Relaxed structures: Pm-3m SrZrO3(100) on P21/m HfSe3(001)

6 cells of SrZrO3(100) on 5 of HfSe3(001), with [012] along [120]; the film is strained by +0.5% and −3.2% in the plane and +0.9% along its normal. The learned potential PET-MAD placed the film on the substrate, for up to three pairs of terminations. DFT then relaxed up to 6 Å on each side of the interface, with the rest of the substrate held and the rest of the film rigid, and the same atoms of each slab alone.

The interface (30 Hf, 90 O, 90 Se, 30 Sr and 30 Zr atoms), relaxed in r2SCAN+rVV10:
270
Lattice="-7.4461 5.3766 0 -3.723 -10.7531 0 0 0 60.48" pbc="T T F"
Se -6.521 -8.61 6.835
Se -10.237 -5.59 6.814
Se -6.514 -5.59 6.814
Se -2.791 -5.59 6.814
Se -10.245 -3.234 6.835
Se -6.521 -3.234 6.835
Se -2.799 -3.234 6.835
Se -6.514 -0.213 6.814
Se -2.791 -0.213 6.814
Se -6.521 2.143 6.835
Hf -4.657 -9.793 8.435
Hf -8.38 -4.417 8.435
Hf -4.657 -4.417 8.435
Hf -8.38 0.96 8.435
Hf -4.657 0.96 8.435
Se -8.377 -7.104 9.425
Se -4.654 -7.104 9.425
Se -8.377 -1.727 9.425
Se -4.654 -1.727 9.425
Se -0.931 -1.727 9.425
Se -10.239 -4.42 10.405
Se -6.516 -4.42 10.405
Se -2.793 -4.42 10.405
Se -6.516 0.956 10.405
Se -2.793 0.956 10.405
Hf -6.515 -7.108 11.392
Hf -2.792 -7.108 11.392
Hf -6.515 -1.731 11.392
Hf -2.792 -1.731 11.392
Hf -6.515 3.645 11.392
Se -4.654 -8.302 12.99
Se -8.377 -5.937 13.022
Se -4.654 -5.937 13.022
Se -8.377 -2.925 12.99
Se -4.654 -2.925 12.99
Se -8.377 -0.561 13.022
Se -4.654 -0.561 13.022
Se -0.931 -0.561 13.022
Se -8.377 2.452 12.99
Se -4.654 2.452 12.99
Se -10.238 -4.363 16.232
Se -6.515 -4.363 16.232
Se -2.792 -4.363 16.232
Se -6.515 1.014 16.232
Se -2.792 1.014 16.232
Se -6.515 -7.375 16.265
Se -2.792 -7.375 16.265
Se -6.515 -1.999 16.265
Se -2.792 -1.999 16.265
Se -6.515 3.378 16.265
Hf -4.654 -8.569 17.862
Hf -8.377 -3.192 17.862
Hf -4.654 -3.192 17.862
Hf -8.377 2.184 17.862
Hf -4.654 2.184 17.862
Se -8.377 -5.878 18.841
Se -4.654 -5.878 18.841
Se -8.377 -0.501 18.841
Se -4.654 -0.501 18.841
Se -0.931 -0.501 18.841
Se -6.515 -8.568 19.829
Se -10.238 -3.192 19.829
Se -6.515 -3.192 19.829
Se -2.792 -3.192 19.829
Se -6.515 2.185 19.829
Hf -10.238 -5.877 20.807
Hf -6.515 -5.877 20.807
Hf -2.792 -5.877 20.807
Hf -6.515 -0.5 20.807
Hf -2.792 -0.5 20.807
Se -8.377 -7.071 22.405
Se -4.654 -7.071 22.405
Se -8.377 -4.706 22.437
Se -4.654 -4.706 22.437
Se -8.377 -1.694 22.405
Se -4.654 -1.694 22.405
Se -0.931 -1.694 22.405
Se -8.377 0.67 22.437
Se -4.654 0.67 22.437
Se -0.931 0.67 22.437
Se -6.515 -8.509 25.648
Se -10.238 -3.132 25.648
Se -6.515 -3.132 25.648
Se -2.792 -3.132 25.648
Se -6.515 2.244 25.648
Se -6.515 -6.144 25.68
Se -2.792 -6.144 25.68
Se -6.515 -0.768 25.68
Se -2.792 -0.768 25.68
Se -6.515 4.609 25.68
Hf -8.377 -7.338 27.277
Hf -4.654 -7.338 27.277
Hf -8.377 -1.961 27.277
Hf -4.654 -1.961 27.277
Hf -0.931 -1.961 27.277
Se -4.652 -10.029 28.258
Se -8.371 -4.642 28.257
Se -4.653 -4.648 28.257
Se -8.377 0.73 28.254
Se -4.656 0.731 28.264
Se -6.514 -7.338 29.245
Se -2.793 -7.34 29.243
Se -6.515 -1.963 29.247
Se -2.793 -1.963 29.244
Se -6.515 3.412 29.242
Hf -10.229 -4.651 30.22
Hf -6.509 -4.645 30.235
Hf -2.79 -4.645 30.228
Hf -6.53 0.723 30.228
Hf -2.789 0.726 30.224
Se -4.651 -8.844 31.826
Se -8.371 -5.875 31.771
Se -4.644 -5.853 31.82
Se -8.391 -0.508 31.786
Se -4.658 -0.474 31.821
Se -0.934 -0.506 31.796
Se -8.381 -3.46 31.875
Se -4.65 -3.463 31.869
Se -8.363 1.911 31.854
Se -4.645 1.924 31.853
Sr -5.934 -7.185 34.813
O -8.501 -6.576 34.845
O -7.117 -0.376 34.821
O -3.419 -7.733 34.891
O -5.389 -4.787 34.877
O -1.074 -2.234 34.901
O -2.768 0.853 34.898
Sr -6.162 2.028 34.91
Sr -2.147 -5.519 35.039
Sr -3.714 -1.613 34.976
Sr -0.327 0.163 35.005
Sr -7.595 -3.537 35.13
O -9.566 -4.447 36.419
O -3.05 -3.674 36.428
O -5.609 -2.383 36.514
Zr -4.959 -4.389 36.825
O -8.605 -1.828 36.833
Zr -6.773 -0.707 36.803
O -5.157 0.631 36.794
Zr -3.11 -8.057 36.881
Zr -8.601 -6.202 36.856
Zr -1.287 -2.592 36.915
Zr -3.082 1.02 36.907
O -7.141 -7.698 36.981
O -6.741 3.556 37.004
O -4.74 -9.317 37.134
O -2.645 -1.018 37.082
O -4.126 -6.256 37.213
O -6.974 -4.88 37.181
O -8.009 0.915 37.205
O -6.67 -0.896 38.947
O -2.889 -8.078 38.988
Sr -5.907 -7.052 39.018
O -8.751 -6.183 38.978
Sr -2.213 -5.316 38.974
O -4.824 -4.163 38.958
O -1.284 -2.485 39.004
O -3.209 1.022 39.005
Sr -5.924 1.889 39.002
Sr -7.742 -3.414 39.065
Sr -4.025 -1.655 39.124
Sr -0.236 0.057 39.109
O -4.935 -8.848 41.061
Zr -3.074 -7.952 41.061
Zr -8.658 -6.16 41.061
O -4.004 -6.16 41.061
O -6.797 -5.264 41.061
O -9.589 -4.368 41.061
Zr -4.935 -4.368 41.061
O -3.074 -3.472 41.061
O -5.866 -2.576 41.061
Zr -1.212 -2.576 41.061
O -8.658 -1.68 41.061
Zr -6.797 -0.784 41.061
O -2.143 -0.784 41.061
O -4.935 0.112 41.061
O -7.727 1.009 41.061
Zr -3.074 1.009 41.061
O -4.004 2.801 41.061
O -6.797 3.697 41.061
O -3.074 -7.952 43.148
Sr -5.866 -7.056 43.148
O -8.658 -6.16 43.148
Sr -2.143 -5.264 43.148
O -4.935 -4.368 43.148
Sr -7.727 -3.472 43.148
O -1.212 -2.576 43.148
Sr -4.004 -1.68 43.148
O -6.797 -0.784 43.148
Sr -0.281 0.113 43.148
O -3.074 1.009 43.148
Sr -5.866 1.905 43.148
O -4.935 -8.848 45.236
Zr -3.074 -7.952 45.236
Zr -8.658 -6.16 45.236
O -4.004 -6.16 45.236
O -6.797 -5.264 45.236
O -9.589 -4.368 45.236
Zr -4.935 -4.368 45.236
O -3.074 -3.472 45.236
O -5.866 -2.576 45.236
Zr -1.212 -2.576 45.236
O -8.658 -1.68 45.236
Zr -6.797 -0.784 45.236
O -2.143 -0.784 45.236
O -4.935 0.112 45.236
O -7.727 1.009 45.236
Zr -3.074 1.009 45.236
O -4.004 2.801 45.236
O -6.797 3.697 45.236
O -3.074 -7.952 47.323
Sr -5.866 -7.056 47.323
O -8.658 -6.16 47.323
Sr -2.143 -5.264 47.323
O -4.935 -4.368 47.323
Sr -7.727 -3.472 47.323
O -1.212 -2.576 47.323
Sr -4.004 -1.68 47.323
O -6.797 -0.784 47.323
Sr -0.281 0.113 47.323
O -3.074 1.009 47.323
Sr -5.866 1.905 47.323
O -4.93 -8.846 49.326
O -6.791 -5.262 49.326
O -3.068 -3.47 49.326
O -8.653 -1.678 49.326
O -4.93 0.115 49.326
O -6.791 3.699 49.326
Zr -3.075 -7.951 49.387
Zr -8.659 -6.159 49.387
Zr -4.936 -4.366 49.387
Zr -1.213 -2.574 49.387
Zr -6.798 -0.782 49.387
Zr -3.075 1.01 49.387
O -3.983 -6.149 49.464
O -9.567 -4.357 49.464
O -5.844 -2.564 49.464
O -2.121 -0.772 49.464
O -7.706 1.02 49.464
O -3.983 2.812 49.464
O -3.071 -7.957 51.483
O -8.656 -6.165 51.483
O -4.933 -4.373 51.483
O -1.21 -2.581 51.483
O -6.795 -0.789 51.483
O -3.071 1.004 51.483
Sr -5.874 -7.054 51.557
Sr -2.151 -5.262 51.557
Sr -7.736 -3.469 51.557
Sr -4.013 -1.677 51.557
Sr -0.29 0.115 51.557
Sr -5.874 1.907 51.557
O -4.936 -8.849 53.271
O -6.797 -5.264 53.271
O -3.074 -3.472 53.271
O -8.659 -1.68 53.271
O -4.936 0.112 53.271
O -6.797 3.697 53.271
Zr -3.077 -7.954 53.466
Zr -8.662 -6.162 53.466
Zr -4.939 -4.37 53.466
Zr -1.216 -2.577 53.466
Zr -6.8 -0.785 53.466
Zr -3.077 1.007 53.466
O -4.004 -6.161 53.703
O -9.588 -4.369 53.703
O -5.865 -2.577 53.703
O -2.142 -0.784 53.703
O -7.727 1.008 53.703
O -4.004 2.8 53.703

The strained slab of Pm-3m SrZrO3(100) alone (90 O, 30 Sr and 30 Zr atoms), relaxed in r2SCAN+rVV10:
150
Lattice="-7.4461 5.3766 0 -3.723 -10.7531 0 0 0 32" pbc="T T F"
O -9.086 -6.251 6.555
O -4.388 -4.279 6.57
O -7.221 -0.871 6.554
O -2.528 1.1 6.57
O -3.052 -8.043 6.651
O -1.188 -2.667 6.652
Sr -5.734 -7.191 6.774
Sr -2.084 -5.216 6.773
Sr -7.905 -3.29 6.802
Sr -3.875 -1.815 6.776
Sr -0.224 0.159 6.774
Sr -6.044 2.084 6.803
O -6.782 -5.188 8.05
O -4.921 0.189 8.056
O -7.571 -7.894 8.535
Zr -8.611 -6.098 8.533
Zr -4.899 -4.429 8.539
O -5.71 -2.518 8.533
Zr -6.749 -0.722 8.535
Zr -3.036 0.949 8.539
Zr -3.067 -7.96 8.704
O -4.439 -6.436 8.733
Zr -1.205 -2.584 8.705
O -2.576 -1.058 8.73
O -9.169 -4.145 8.792
O -8.782 -1.356 8.771
O -7.309 1.231 8.795
O -6.92 4.021 8.773
O -4.71 -9.279 8.855
O -2.85 -3.901 8.855
O -8.489 -6.187 10.688
O -5.107 -4.382 10.684
O -6.629 -0.813 10.688
O -3.244 0.994 10.684
O -3.028 -7.913 10.773
Sr -5.876 -7.079 10.797
Sr -2.068 -5.305 10.794
Sr -7.675 -3.473 10.815
O -1.172 -2.534 10.773
Sr -4.011 -1.704 10.796
Sr -0.208 0.071 10.795
Sr -5.809 1.903 10.813
O -4.91 -8.86 12.802
Zr -3.048 -7.964 12.802
Zr -8.633 -6.172 12.802
O -3.979 -6.172 12.802
O -6.771 -5.276 12.802
O -9.563 -4.38 12.802
Zr -4.91 -4.38 12.802
O -3.048 -3.484 12.802
O -5.84 -2.587 12.802
Zr -1.187 -2.588 12.802
O -8.633 -1.691 12.802
Zr -6.771 -0.795 12.802
O -2.117 -0.795 12.802
O -4.91 0.101 12.802
O -7.702 0.997 12.802
Zr -3.048 0.997 12.802
O -3.979 2.789 12.802
O -6.771 3.685 12.802
O -3.048 -7.964 14.889
Sr -5.84 -7.068 14.889
O -8.633 -6.172 14.889
Sr -2.117 -5.276 14.889
O -4.91 -4.38 14.889
Sr -7.702 -3.484 14.889
O -1.187 -2.588 14.889
Sr -3.979 -1.691 14.889
O -6.771 -0.795 14.889
Sr -0.256 0.101 14.889
O -3.048 0.997 14.889
Sr -5.84 1.893 14.889
O -4.91 -8.86 16.977
Zr -3.048 -7.964 16.977
Zr -8.633 -6.172 16.977
O -3.979 -6.172 16.977
O -6.771 -5.276 16.977
O -9.563 -4.38 16.977
Zr -4.91 -4.38 16.977
O -3.048 -3.484 16.977
O -5.84 -2.587 16.977
Zr -1.187 -2.588 16.977
O -8.633 -1.691 16.977
Zr -6.771 -0.795 16.977
O -2.117 -0.795 16.977
O -4.91 0.101 16.977
O -7.702 0.997 16.977
Zr -3.048 0.997 16.977
O -3.979 2.789 16.977
O -6.771 3.685 16.977
O -3.048 -7.964 19.064
Sr -5.84 -7.068 19.064
O -8.633 -6.172 19.064
Sr -2.117 -5.276 19.064
O -4.91 -4.38 19.064
Sr -7.702 -3.484 19.064
O -1.187 -2.588 19.064
Sr -3.979 -1.691 19.064
O -6.771 -0.795 19.064
Sr -0.256 0.101 19.064
O -3.048 0.997 19.064
Sr -5.84 1.893 19.064
O -4.904 -8.858 21.068
Zr -3.049 -7.963 21.128
Zr -8.634 -6.17 21.128
O -6.766 -5.274 21.068
Zr -4.91 -4.378 21.128
O -3.043 -3.481 21.068
Zr -1.187 -2.586 21.128
O -8.628 -1.689 21.068
Zr -6.772 -0.794 21.128
O -4.904 0.103 21.068
Zr -3.049 0.998 21.128
O -6.766 3.687 21.068
O -3.957 -6.16 21.205
O -9.542 -4.368 21.205
O -5.819 -2.576 21.205
O -2.096 -0.784 21.205
O -7.68 1.008 21.205
O -3.957 2.801 21.205
O -3.046 -7.969 23.225
O -8.631 -6.177 23.225
O -4.908 -4.385 23.225
O -1.184 -2.593 23.225
O -6.769 -0.8 23.225
O -3.046 0.992 23.225
Sr -5.849 -7.065 23.298
Sr -2.126 -5.273 23.298
Sr -7.71 -3.481 23.298
Sr -3.987 -1.689 23.298
Sr -0.264 0.103 23.298
Sr -5.849 1.895 23.298
O -4.91 -8.86 25.012
O -6.772 -5.276 25.012
O -3.049 -3.484 25.012
O -8.633 -1.691 25.012
O -4.91 0.101 25.012
O -6.772 3.685 25.012
Zr -3.051 -7.966 25.207
Zr -8.636 -6.173 25.207
Zr -4.913 -4.381 25.207
Zr -1.19 -2.589 25.207
Zr -6.775 -0.797 25.207
Zr -3.052 0.995 25.207
O -3.978 -6.173 25.444
O -9.563 -4.38 25.444
O -5.84 -2.588 25.444
O -2.117 -0.796 25.444
O -7.701 0.996 25.444
O -3.978 2.788 25.444

The interface (30 Hf, 90 O, 90 Se, 30 Sr and 30 Zr atoms), relaxed in r2SCAN+rVV10:
270
Lattice="-7.4461 5.3766 0 -3.723 -10.7531 0 0 0 60.48" pbc="T T F"
Se -6.521 -8.61 6.921
Se -10.237 -5.59 6.9
Se -6.514 -5.59 6.9
Se -2.791 -5.59 6.9
Se -10.245 -3.234 6.921
Se -6.521 -3.234 6.921
Se -2.799 -3.234 6.921
Se -6.514 -0.213 6.9
Se -2.791 -0.213 6.9
Se -6.521 2.143 6.921
Hf -4.657 -9.793 8.522
Hf -8.38 -4.417 8.522
Hf -4.657 -4.417 8.522
Hf -8.38 0.96 8.522
Hf -4.657 0.96 8.522
Se -8.377 -7.104 9.511
Se -4.654 -7.104 9.511
Se -8.377 -1.727 9.511
Se -4.654 -1.727 9.511
Se -0.931 -1.727 9.511
Se -10.239 -4.42 10.492
Se -6.516 -4.42 10.492
Se -2.793 -4.42 10.492
Se -6.516 0.956 10.492
Se -2.793 0.956 10.492
Hf -6.515 -7.108 11.479
Hf -2.792 -7.108 11.479
Hf -6.515 -1.731 11.479
Hf -2.792 -1.731 11.479
Hf -6.515 3.645 11.479
Se -4.654 -8.302 13.076
Se -8.377 -5.937 13.108
Se -4.654 -5.937 13.108
Se -8.377 -2.925 13.076
Se -4.654 -2.925 13.076
Se -8.377 -0.561 13.108
Se -4.654 -0.561 13.108
Se -0.931 -0.561 13.108
Se -8.377 2.452 13.076
Se -4.654 2.452 13.076
Se -10.238 -4.363 16.319
Se -6.515 -4.363 16.319
Se -2.792 -4.363 16.319
Se -6.515 1.014 16.319
Se -2.792 1.014 16.319
Se -6.515 -7.375 16.351
Se -2.792 -7.375 16.351
Se -6.515 -1.999 16.351
Se -2.792 -1.999 16.351
Se -6.515 3.378 16.351
Hf -4.654 -8.569 17.948
Hf -8.377 -3.192 17.948
Hf -4.654 -3.192 17.948
Hf -8.377 2.184 17.948
Hf -4.654 2.184 17.948
Se -8.377 -5.878 18.927
Se -4.654 -5.878 18.927
Se -8.377 -0.501 18.927
Se -4.654 -0.501 18.927
Se -0.931 -0.501 18.927
Se -6.515 -8.568 19.915
Se -10.238 -3.192 19.915
Se -6.515 -3.192 19.915
Se -2.792 -3.192 19.915
Se -6.515 2.185 19.915
Hf -10.238 -5.877 20.894
Hf -6.515 -5.877 20.894
Hf -2.792 -5.877 20.894
Hf -6.515 -0.5 20.894
Hf -2.792 -0.5 20.894
Se -8.377 -7.071 22.491
Se -4.654 -7.071 22.491
Se -8.377 -4.706 22.523
Se -4.654 -4.706 22.523
Se -8.377 -1.694 22.491
Se -4.654 -1.694 22.491
Se -0.931 -1.694 22.491
Se -8.377 0.67 22.523
Se -4.654 0.67 22.523
Se -0.931 0.67 22.523
Se -6.515 -8.509 25.734
Se -10.238 -3.132 25.734
Se -6.515 -3.132 25.734
Se -2.792 -3.132 25.734
Se -6.515 2.244 25.734
Se -6.515 -6.144 25.766
Se -2.792 -6.144 25.766
Se -6.515 -0.768 25.766
Se -2.792 -0.768 25.766
Se -6.515 4.609 25.766
Hf -8.377 -7.338 27.364
Hf -4.654 -7.338 27.364
Hf -8.377 -1.961 27.364
Hf -4.654 -1.961 27.364
Hf -0.931 -1.961 27.364
Se -4.661 -10.02 28.337
Se -8.376 -4.656 28.324
Se -4.653 -4.656 28.333
Se -8.378 0.733 28.342
Se -4.652 0.715 28.349
Se -6.51 -7.34 29.336
Se -2.798 -7.341 29.331
Se -6.514 -1.961 29.328
Se -2.792 -1.961 29.333
Se -6.519 3.409 29.327
Hf -10.23 -4.659 30.292
Hf -6.522 -4.654 30.3
Hf -2.802 -4.668 30.301
Hf -6.524 0.721 30.304
Hf -2.783 0.736 30.307
Se -4.643 -3.434 31.824
Se -4.678 1.959 31.838
Se -8.392 -5.81 31.947
Se -8.378 -3.459 31.852
Se -8.359 -0.488 31.903
Se -0.939 -0.467 31.884
Se -8.408 1.882 31.941
Se -4.614 -8.855 31.962
Se -4.686 -5.789 31.994
Se -4.632 -0.402 32.003
O -6.505 -3.734 34.42
O -2.788 -1.996 34.387
Zr -3.721 -9.095 34.994
O -10.206 -5.54 35.03
Zr -5.602 -5.446 35.045
O -9.321 -2.811 35.002
Zr -3.668 -0.293 35.039
Zr -5.549 3.378 34.99
O -4.68 -7.283 35.136
O -7.427 -6.453 35.144
Zr -1.874 -3.675 35.064
Zr -7.406 -2.03 35.067
O -1.837 0.709 35.142
O -4.609 1.544 35.081
O -7.411 2.515 35.072
O -3.707 -4.618 35.326
O -8.35 -0.157 35.3
O -5.563 -1.119 35.364
Sr -6.504 -8.247 36.805
Sr -2.739 -6.478 36.876
Sr -8.488 -4.75 36.937
Sr -0.776 -0.979 36.942
Sr -6.526 0.759 36.881
O -3.642 -9.082 36.992
O -5.829 -5.246 37.011
O -1.933 -3.269 37.008
O -7.393 -2.446 37.004
O -3.444 -0.46 37.011
O -5.584 3.357 36.986
Sr -4.641 -2.862 37.124
O -8.359 -0.169 38.625
O -10.219 -5.549 38.915
O -5.041 -7.527 38.979
O -3.564 -5.022 39.009
O -5.712 -0.705 39.003
O -4.24 1.801 38.991
Zr -3.742 -9.136 39.081
Zr -5.597 -5.53 39.073
Zr -1.87 -3.773 39.053
Zr -7.411 -1.947 39.056
Zr -3.676 -0.195 39.073
Zr -5.53 3.415 39.082
O -7.586 -6.082 39.157
O -6.093 -3.523 39.233
O -9.324 -2.8 39.204
O -3.189 -2.199 39.24
O -1.686 0.359 39.153
O -7.403 2.466 39.18
O -3.707 -9.133 41.14
Sr -6.499 -8.237 41.14
Sr -2.776 -6.445 41.14
O -5.568 -5.549 41.14
Sr -8.361 -4.653 41.14
O -1.845 -3.757 41.14
Sr -4.638 -2.861 41.14
O -7.43 -1.965 41.14
Sr -0.914 -1.069 41.14
O -3.707 -0.173 41.14
Sr -6.499 0.724 41.14
O -5.568 3.412 41.14
Zr -3.707 -9.133 43.227
O -4.638 -7.341 43.227
O -7.43 -6.445 43.227
O -10.222 -5.549 43.227
Zr -5.568 -5.549 43.227
O -3.707 -4.653 43.227
O -6.499 -3.757 43.227
Zr -1.845 -3.757 43.227
O -9.291 -2.861 43.227
Zr -7.43 -1.965 43.227
O -2.776 -1.965 43.227
O -5.568 -1.069 43.227
O -8.361 -0.172 43.227
Zr -3.707 -0.173 43.227
O -1.845 0.724 43.227
O -4.638 1.62 43.227
O -7.43 2.516 43.227
Zr -5.568 3.412 43.227
O -3.707 -9.133 45.315
Sr -6.499 -8.237 45.315
Sr -2.776 -6.445 45.315
O -5.568 -5.549 45.315
Sr -8.361 -4.653 45.315
O -1.845 -3.757 45.315
Sr -4.638 -2.861 45.315
O -7.43 -1.965 45.315
Sr -0.914 -1.069 45.315
O -3.707 -0.173 45.315
Sr -6.499 0.724 45.315
O -5.568 3.412 45.315
Zr -3.707 -9.133 47.402
O -4.638 -7.341 47.402
O -7.43 -6.445 47.402
O -10.222 -5.549 47.402
Zr -5.568 -5.549 47.402
O -3.707 -4.653 47.402
O -6.499 -3.757 47.402
Zr -1.845 -3.757 47.402
O -9.291 -2.861 47.402
Zr -7.43 -1.965 47.402
O -2.776 -1.965 47.402
O -5.568 -1.069 47.402
O -8.361 -0.172 47.402
Zr -3.707 -0.173 47.402
O -1.845 0.724 47.402
O -4.638 1.62 47.402
O -7.43 2.516 47.402
Zr -5.568 3.412 47.402
Sr -6.367 -8.216 49.428
Sr -2.643 -6.424 49.428
Sr -8.228 -4.632 49.428
Sr -4.505 -2.84 49.428
Sr -0.782 -1.048 49.428
Sr -6.367 0.745 49.428
O -3.802 -9.163 49.474
O -5.663 -5.579 49.474
O -1.94 -3.787 49.474
O -7.525 -1.995 49.474
O -3.802 -0.202 49.474
O -5.663 3.382 49.474
O -4.783 -7.423 51.528
O -7.466 -6.481 51.544
O -10.368 -5.631 51.528
O -3.743 -4.689 51.544
O -6.645 -3.839 51.528
O -9.328 -2.897 51.544
O -2.922 -2.046 51.528
O -5.605 -1.105 51.544
O -8.506 -0.254 51.528
O -1.882 0.688 51.544
O -4.783 1.538 51.528
O -7.467 2.48 51.544
Zr -3.688 -9.138 51.596
Zr -5.55 -5.554 51.596
Zr -1.827 -3.762 51.596
Zr -7.411 -1.969 51.596
Zr -3.688 -0.177 51.596
Zr -5.55 3.407 51.596
Sr -6.286 -8.205 53.403
Sr -2.563 -6.413 53.403
Sr -8.148 -4.621 53.403
Sr -4.425 -2.828 53.403
Sr -0.702 -1.036 53.403
Sr -6.286 0.756 53.403
O -3.929 -9.211 53.643
O -5.79 -5.627 53.643
O -2.067 -3.835 53.643
O -7.652 -2.043 53.643
O -3.929 -0.25 53.643
O -5.79 3.334 53.643

The strained slab of Pm-3m SrZrO3(100) alone (90 O, 30 Sr and 30 Zr atoms), relaxed in r2SCAN+rVV10:
150
Lattice="-7.4461 5.3766 0 -3.723 -10.7531 0 0 0 33.6" pbc="T T F"
O -10.218 -5.562 7.211
O -6.508 -3.746 7.214
O -8.351 -0.232 7.38
O -4.65 1.676 7.396
Zr -7.416 -2.006 7.732
Zr -5.588 3.452 7.734
Zr -3.668 -9.218 7.798
Zr -5.611 -5.469 7.798
Zr -1.819 -3.829 7.784
Zr -3.735 -0.108 7.784
O -3.711 -4.655 7.875
O -5.56 -1.065 7.947
O -1.845 0.72 7.871
O -7.443 2.509 7.948
O -4.641 -7.343 7.973
O -2.778 -1.968 7.971
O -7.44 -6.416 8.051
O -9.286 -2.892 8.05
Sr -6.446 -8.212 9.624
Sr -2.838 -6.476 9.628
O -1.713 -4.106 9.745
Sr -4.575 -2.795 9.653
O -7.33 -2.037 9.742
Sr -0.983 -1.139 9.655
O -3.837 0.164 9.745
Sr -6.5 0.72 9.668
O -5.677 3.49 9.743
O -3.588 -9.569 9.752
O -5.693 -5.118 9.752
Sr -8.363 -4.655 9.795
O -4.642 -7.345 11.362
O -2.78 -1.969 11.401
Zr -3.679 -9.124 11.807
O -7.273 -6.836 11.814
Zr -5.603 -5.564 11.807
Zr -1.81 -3.749 11.816
O -9.453 -2.474 11.814
Zr -7.421 -1.968 11.83
Zr -3.747 -0.186 11.816
Zr -5.583 3.412 11.83
O -9.8 -5.328 11.935
O -3.699 -4.671 11.932
O -6.926 -3.982 11.933
O -5.397 -1.468 11.88
O -7.931 0.038 11.876
O -1.856 0.731 11.934
O -5.071 1.405 11.871
O -7.607 2.91 11.88
O -3.709 -9.135 13.889
Sr -6.502 -8.239 13.889
Sr -2.779 -6.447 13.889
O -5.571 -5.551 13.889
Sr -8.363 -4.655 13.889
O -1.848 -3.759 13.889
Sr -4.64 -2.863 13.889
O -7.433 -1.967 13.889
Sr -0.917 -1.071 13.889
O -3.71 -0.175 13.889
Sr -6.502 0.722 13.889
O -5.571 3.41 13.889
Zr -3.709 -9.135 15.976
O -4.64 -7.343 15.976
O -7.433 -6.447 15.976
O -10.225 -5.551 15.976
Zr -5.571 -5.551 15.976
O -3.71 -4.655 15.976
O -6.502 -3.759 15.976
Zr -1.848 -3.759 15.976
O -9.294 -2.863 15.976
Zr -7.433 -1.967 15.976
O -2.779 -1.967 15.976
O -5.571 -1.071 15.976
O -8.363 -0.174 15.976
Zr -3.71 -0.175 15.976
O -1.848 0.722 15.976
O -4.64 1.618 15.976
O -7.433 2.514 15.976
Zr -5.571 3.41 15.976
O -3.709 -9.135 18.064
Sr -6.502 -8.239 18.064
Sr -2.779 -6.447 18.064
O -5.571 -5.551 18.064
Sr -8.363 -4.655 18.064
O -1.848 -3.759 18.064
Sr -4.64 -2.863 18.064
O -7.433 -1.967 18.064
Sr -0.917 -1.071 18.064
O -3.71 -0.175 18.064
Sr -6.502 0.722 18.064
O -5.571 3.41 18.064
Zr -3.709 -9.135 20.151
O -4.64 -7.343 20.151
O -7.433 -6.447 20.151
O -10.225 -5.551 20.151
Zr -5.571 -5.551 20.151
O -3.71 -4.655 20.151
O -6.502 -3.759 20.151
Zr -1.848 -3.759 20.151
O -9.294 -2.863 20.151
Zr -7.433 -1.967 20.151
O -2.779 -1.967 20.151
O -5.571 -1.071 20.151
O -8.363 -0.174 20.151
Zr -3.71 -0.175 20.151
O -1.848 0.722 20.151
O -4.64 1.618 20.151
O -7.433 2.514 20.151
Zr -5.571 3.41 20.151
O -3.805 -9.165 22.223
Sr -6.369 -8.218 22.177
Sr -2.646 -6.426 22.177
O -5.666 -5.581 22.223
Sr -8.231 -4.634 22.177
O -1.943 -3.789 22.223
Sr -4.508 -2.842 22.177
O -7.528 -1.997 22.223
Sr -0.785 -1.05 22.177
O -3.805 -0.204 22.223
Sr -6.369 0.743 22.177
O -5.666 3.38 22.223
Zr -3.691 -9.14 24.345
O -4.786 -7.425 24.277
O -7.469 -6.483 24.293
O -10.37 -5.633 24.277
Zr -5.552 -5.556 24.345
O -3.746 -4.691 24.293
O -6.647 -3.841 24.277
Zr -1.829 -3.764 24.345
O -9.331 -2.899 24.293
Zr -7.414 -1.971 24.345
O -2.924 -2.049 24.277
O -5.608 -1.107 24.293
O -8.509 -0.256 24.277
Zr -3.691 -0.179 24.345
O -1.885 0.686 24.293
O -4.786 1.536 24.277
O -7.469 2.478 24.293
Zr -5.552 3.405 24.345
Sr -6.289 -8.207 26.152
Sr -2.566 -6.415 26.152
Sr -8.15 -4.623 26.152
Sr -4.427 -2.83 26.152
Sr -0.704 -1.038 26.152
Sr -6.289 0.754 26.152
O -3.932 -9.213 26.392
O -5.793 -5.629 26.392
O -2.07 -3.837 26.392
O -7.655 -2.045 26.392
O -3.932 -0.253 26.392
O -5.793 3.332 26.392
